Relaxed structures: I-42d MgGeP2(001) on P4mm BaTiO3(100)

1 cell of MgGeP2(001) on 2 of BaTiO3(100), with [100] along [011]; the film is strained by −0.6% and −2.1% in the plane and +1.9% along its normal. The learned potential PET-MAD placed the film on the substrate, for up to three pairs of terminations. DFT then relaxed up to 6 Å on each side of the interface, with the rest of the substrate held and the rest of the film rigid, and the same atoms of each slab alone.

The interface (10 Ba, 7 Ge, 7 Mg, 30 O, 14 P and 10 Ti atoms), relaxed in r2SCAN+rVV10:
78
Lattice="3.9762 4.0379 0 -3.9762 4.0379 0 0 0 51.2" pbc="T T F"
Ba 0.01 0.02 6.729
Ba 0.01 4.058 6.729
O -1.995 6.006 6.684
O 1.981 6.006 6.684
O -0.008 1.98 8.595
Ti -1.972 2.074 8.577
Ti 2.004 2.074 8.577
O -1.99 3.969 8.587
O 1.986 3.969 8.587
O -0.008 6.018 8.595
Ba 0.004 0.014 10.635
Ba 0.004 4.052 10.635
O -1.99 6.01 10.624
O 1.986 6.01 10.624
O 0 1.974 12.595
Ti -1.988 2.087 12.595
Ti 1.988 2.087 12.595
O -1.988 3.953 12.595
O 1.988 3.953 12.595
O 0 6.012 12.595
Ba 0 0.013 14.583
Ba 0 4.051 14.583
O -1.988 6.012 14.583
O 1.988 6.012 14.583
O 0 1.974 16.571
Ti -1.988 2.087 16.571
Ti 1.988 2.087 16.571
O -1.988 3.953 16.571
O 1.988 3.953 16.571
O 0 6.012 16.571
Ba 0 0.013 18.559
Ba 0 4.051 18.559
O -1.988 6.012 18.559
O 1.988 6.012 18.559
O 0.037 1.986 20.535
Ti 1.943 2.095 20.508
O 2.015 3.945 20.539
O -1.98 3.959 20.546
Ti -2.025 2.1 20.575
O 0.023 6.011 20.575
O -1.933 1.972 22.535
Ba -0.001 4.06 22.489
Ba -0.003 0.027 22.562
O 1.929 1.985 22.561
Ti 1.916 2.145 24.447
O -1.719 4 24.404
O 1.936 3.973 24.452
O 0.054 6.186 24.463
Ti 1.842 5.987 24.597
O 0.075 1.802 24.802
P -1.572 4.144 26.08
Mg 0.043 1.043 26.732
Ge 0.571 4.949 26.953
P 0.02 6.926 28.154
P 0.367 3.046 28.301
Mg -1.832 2.944 29.564
Ge 2.225 2.882 29.661
P 2.329 4.832 30.943
P -1.848 5.026 30.986
Ge 0.236 0.906 32.321
Mg 0.237 4.944 32.331
P 0.123 2.806 33.659
P 0.35 7.081 33.659
Ge -1.752 2.926 35.019
Mg 2.224 2.926 35.026
P -1.641 4.822 36.356
P 2.114 5.066 36.357
Mg 0.237 0.906 37.725
Ge 0.236 4.944 37.715
P 0.335 3.033 39.026
P 0.166 6.845 39.08
Ge 2.208 2.94 40.36
Mg -1.695 2.874 40.496
P -1.823 5.101 41.72
P 2.242 4.747 41.861
Ge 0.317 0.369 42.889
Mg 0.13 5.246 43.322
P -2.915 3.193 44.521

The strained slab of I-42d MgGeP2(001) alone (7 Ge, 7 Mg and 14 P atoms), relaxed in r2SCAN+rVV10:
28
Lattice="3.9762 4.0379 0 -3.9762 4.0379 0 0 0 33.6" pbc="T T F"
P -1.546 4.086 7.388
Mg 0.462 1.091 8.517
Ge -0.295 4.895 8.944
P 0.02 6.969 9.947
P 0.364 3.048 10.121
Mg -1.837 2.931 11.35
Ge 2.23 2.982 11.486
P 2.315 4.888 12.789
P -1.866 5.068 12.754
Ge 0.225 0.954 14.134
Mg 0.225 4.992 14.144
P 0.112 2.854 15.472
P 0.339 7.128 15.472
Ge -1.763 2.974 16.832
Mg 2.213 2.974 16.839
P -1.652 4.87 18.169
P 2.103 5.113 18.169
Mg 0.225 0.954 19.538
Ge 0.225 4.992 19.527
P 0.324 3.08 20.839
P 0.155 6.893 20.893
Ge 2.197 2.988 22.172
Mg -1.706 2.921 22.309
P -1.834 5.149 23.533
P 2.231 4.794 23.674
Ge 0.306 0.417 24.702
Mg 0.119 5.294 25.135
P -2.927 3.241 26.333

The interface (10 Ba, 7 Ge, 7 Mg, 30 O, 14 P and 10 Ti atoms), relaxed in r2SCAN+rVV10:
78
Lattice="3.9762 4.0379 0 -3.9762 4.0379 0 0 0 51.84" pbc="T T F"
O 0.096 1.929 6.643
O 0.096 5.967 6.643
O -1.941 3.887 6.665
O 2.035 3.887 6.665
Ti -2.064 2.096 6.776
Ti 1.912 2.096 6.776
Ba -0.019 4.047 8.576
Ba 3.957 4.047 8.576
O -1.966 6.004 8.656
O 2.011 6.004 8.656
O 0.048 1.962 10.643
O -1.969 3.935 10.646
O 2.007 3.935 10.646
O 0.048 6 10.643
Ti -2.057 2.101 10.661
Ti 1.919 2.101 10.661
Ba 0 0.013 12.629
Ba 0 4.051 12.629
O -1.988 6.012 12.629
O 1.988 6.012 12.629
O 0 1.974 14.617
Ti -1.988 2.087 14.617
Ti 1.988 2.087 14.617
O -1.988 3.953 14.617
O 1.988 3.953 14.617
O 0 6.012 14.617
Ba 0 0.013 16.605
Ba 0 4.051 16.605
O -1.988 6.012 16.605
O 1.988 6.012 16.605
O 0 1.974 18.593
Ti -1.988 2.087 18.593
Ti 1.988 2.087 18.593
O -1.988 3.953 18.593
O 1.988 3.953 18.593
O 0 6.012 18.593
O 1.995 5.997 20.539
Ba -0.005 0.006 20.582
Ba -0.003 4.051 20.58
O -1.977 6.032 20.609
Ti 1.95 2.061 22.508
O 0.051 1.962 22.581
O 1.996 3.929 22.635
O -1.978 3.989 22.576
O -0.001 6.016 22.622
Ti -2.01 2.088 22.655
O -1.912 2 24.452
Ba -0.018 4.088 24.573
Ba -0.005 8.054 24.599
O -2.009 5.905 24.687
P 1.779 2.354 26.325
Ge -0.208 5.763 27.549
Mg -0.281 1.719 27.81
P -0.726 3.888 28.902
P 3.451 3.579 28.967
Ge -2.591 3.733 30.304
Mg 1.347 3.742 30.337
P 1.296 1.592 31.651
P 1.506 5.878 31.655
Ge -0.587 1.711 33.011
Mg -0.587 5.749 33.021
P -0.473 3.612 34.348
P 3.276 3.849 34.348
Mg -2.575 3.729 35.716
Ge 1.401 3.729 35.708
P 1.512 1.832 37.046
P 1.291 5.627 37.046
Mg -0.587 1.711 38.414
Ge -0.587 5.749 38.404
P 3.488 3.622 39.716
P -0.657 3.848 39.77
Ge -2.591 3.715 41.049
Mg 1.458 3.781 41.186
P 1.33 1.553 42.41
P 1.419 5.946 42.55
Ge -0.506 2.248 43.579
Mg -0.693 5.447 44.012
P 0.238 3.462 45.21
